Relaxed surfaces of Ga2Sb2Cd5S5 (Imm2)

Miller indices refer to the conventional cell with roughly a = 4.2 Å, b = 28.9 Å, c = 6.0 Å. A slab's termination, or an adsorbate's site, needn't be the most stable one. Unless it was free, the lattice is the bulk crystal's, which may come from another functional.

A (010) slab (5 Cd, 2 Ga, 5 S and 2 Sb atoms), relaxed in r2SCAN+rVV10:
14
Lattice="4.2076 0 0 0 5.9698 0 0 0 27.0257" pbc="T T F"
S 2.104 1.794 7.379
Cd 0 0.486 7.659
Ga 2.104 2.91 9.396
Sb 0 4.377 9.356
Cd 0 0.186 11.442
S 2.104 1.699 11.439
Cd 2.104 3.269 13.513
S 0 4.691 13.513
Cd 0 0.186 15.583
S 2.104 1.699 15.587
Ga 2.104 2.91 17.629
Sb 0 4.377 17.67
Cd 0 0.486 19.366
S 2.104 1.794 19.647

A (172) slab (25 Cd, 10 Ga, 25 S and 10 Sb atoms), relaxed in r2SCAN+rVV10 with the first 14 atoms held:
70
Lattice="10.3177 0 0 -3.4652 16.7643 0 0 0 23.0685" pbc="T T F"
Ga 6.861 5.965 11.39
Sb -0.896 13.16 11.383
Sb -0.885 6.093 11.453
S 6.122 8.199 11.499
Cd 0.11 10.606 11.522
Ga 6.85 13.277 11.465
S 6.178 1.118 11.633
S 2.718 3.514 11.606
Cd 0.129 3.56 11.617
Cd 3.55 15.478 11.584
S 6.139 15.51 11.618
Cd 3.642 1.087 11.685
Cd 3.553 8.444 11.659
S 2.68 10.865 11.659
Sb 6.112 8.835 6.723
Sb 6.122 15.95 6.665
S 2.66 10.782 7.3
S 6.186 1.34 7.417
S 2.679 3.504 7.365
S -0.76 6.078 7.422
S -0.799 13.363 7.419
Cd 7.046 6.47 7.728
Ga 3.727 8.815 7.668
Cd 6.972 13.59 7.73
Ga 3.768 16.091 7.672
Cd 3.769 1.402 7.979
Cd 0.334 3.912 8.047
Cd 0.295 11.196 7.993
Sb 2.543 14.461 9.236
Ga -0.037 7.237 9.263
Cd 6.832 9.531 9.337
Ga -0.05 14.461 9.304
Cd 6.83 16.602 9.294
Cd 3.55 4.735 9.402
Sb 2.555 7.288 9.36
S -0.841 9.436 9.415
Cd 3.57 11.931 9.404
S 6.136 4.819 9.473
S 9.569 2.283 9.62
Cd 7.039 2.402 9.597
S 6.117 12.071 9.578
S -0.856 16.652 9.581
Sb 5.966 4.71 13.466
Sb 5.962 11.897 13.468
Ga 3.381 4.698 13.586
S 2.734 6.986 13.621
Cd 6.996 9.36 13.671
Ga 3.374 11.941 13.657
S 2.706 14.2 13.652
Cd 0.123 14.26 13.691
S -0.679 16.672 13.746
Cd 6.998 2.207 13.829
S 9.627 2.319 13.758
Cd 0.181 7.127 13.79
S -0.697 9.574 13.78
Cd -3.206 16.652 13.786
Ga 0.302 3.789 15.195
Ga 0.286 11.051 15.209
Cd 7.227 6.238 15.295
Cd 3.893 8.545 15.299
Cd 7.235 13.41 15.311
Cd 3.949 15.641 15.302
Cd 3.891 1.478 15.388
S -0.666 5.732 15.79
S -0.646 12.994 15.818
S 6.278 0.977 15.889
S 6.311 8.426 15.913
S 6.32 15.626 15.941
Sb 2.721 3.879 16.02
Sb 2.711 10.946 16.015

A (100) slab (25 Cd, 10 Ga, 25 S and 10 Sb atoms), relaxed in r2SCAN+rVV10:
70
Lattice="5.9698 0 0 0 28.8747 0 0 0 22.7953" pbc="T T F"
Sb 4.198 10.236 6.73
Sb 4.198 18.639 6.73
S 4.78 2.078 7.129
S 4.726 5.929 7.119
S 4.726 22.945 7.119
S 4.78 26.796 7.129
S 4.79 14.437 7.202
Cd 0.046 0 7.748
Ga 5.73 4.055 7.694
Cd 5.847 8.294 7.653
Cd 5.838 12.237 7.663
Cd 5.838 16.638 7.663
Cd 5.847 20.581 7.653
Ga 5.73 24.82 7.694
Ga 3.15 10.395 9.124
Ga 3.15 18.48 9.124
Cd 3.382 14.437 9.245
S 1.956 0 9.316
Cd 3.363 2.106 9.295
Sb 1.684 4.231 9.331
Cd 3.379 6.427 9.252
S 1.799 8.382 9.301
S 1.818 12.336 9.308
S 1.818 16.539 9.308
S 1.799 20.493 9.301
Cd 3.379 22.448 9.252
Sb 1.684 24.644 9.331
Cd 3.363 26.769 9.295
Cd 0.516 0 11.398
S 4.892 2.036 11.398
Ga 0.118 4.084 11.398
S 4.806 6.016 11.398
Cd 0.33 8.231 11.398
Sb 4.466 10.259 11.398
Cd 0.306 12.347 11.398
S 4.797 14.437 11.398
Cd 0.306 16.527 11.398
Sb 4.466 18.616 11.398
Cd 0.33 20.644 11.398
S 4.806 22.858 11.398
Ga 0.118 24.791 11.398
S 4.892 26.839 11.398
S 1.956 0 13.479
Cd 3.363 2.106 13.5
Sb 1.684 4.231 13.464
Cd 3.379 6.427 13.543
S 1.799 8.382 13.494
S 1.818 12.336 13.487
S 1.818 16.539 13.487
S 1.799 20.493 13.494
Cd 3.379 22.448 13.543
Sb 1.684 24.644 13.464
Cd 3.363 26.769 13.5
Cd 3.382 14.437 13.55
Ga 3.15 10.395 13.671
Ga 3.15 18.48 13.671
Cd 0.046 0 15.047
Ga 5.73 4.055 15.101
Cd 5.847 8.294 15.142
Cd 5.838 12.237 15.133
Cd 5.838 16.638 15.133
Cd 5.847 20.581 15.142
Ga 5.73 24.82 15.101
S 4.79 14.437 15.594
S 4.78 2.078 15.666
S 4.726 5.929 15.676
S 4.726 22.945 15.676
S 4.78 26.796 15.666
Sb 4.198 10.236 16.065
Sb 4.198 18.639 16.065

A (110) slab (15 Cd, 6 Ga, 15 S and 6 Sb atoms), relaxed in r2SCAN+rVV10 with the first 16 atoms held:
42
Lattice="5.9698 0 0 -2.9849 14.5898 0 0 0 26.5704" pbc="T T F"
Cd 3.213 5.953 11.053
S 1.704 8.016 11.354
Ga 2.98 9.974 11.639
S 1.751 11.955 11.928
Cd -2.622 13.983 12.223
S 4.736 1.422 12.519
Ga -0.004 3.402 12.807
S 4.689 5.36 13.093
Cd 0.228 7.423 13.393
Sb -1.51 9.53 13.7
Cd 0.242 11.606 14.003
S -1.203 13.68 14.305
Cd 3.227 1.163 14.607
Sb 1.475 3.239 14.91
Cd 3.213 5.347 15.217
S 1.704 7.409 15.517
S 1.419 8.773 7.077
S 1.643 12.517 7.716
Ga 2.502 10.411 7.96
S 4.658 2.022 8.296
Cd 2.904 14.431 8.614
S 4.606 5.848 8.857
Ga -0.375 3.892 9.109
Cd 0.296 7.829 9.09
Sb -1.493 9.97 9.532
Cd 0.199 12.083 9.808
S -1.159 14.219 10.169
Cd 3.237 1.696 10.423
Sb 1.544 3.8 10.765
Ga 3.088 9.355 15.938
S 1.743 11.33 16.065
Cd -2.684 13.393 16.413
S 4.725 0.917 16.692
Ga 0.113 2.813 17.084
S 4.848 4.877 17.141
Cd -0.159 7.36 17.169
Cd -0.218 11.036 17.675
Cd 2.744 0.776 18.319
Sb 4.043 8.987 18.364
S -1.286 13.147 18.453
Cd 2.984 4.237 18.553
Sb 1.096 2.665 19.533
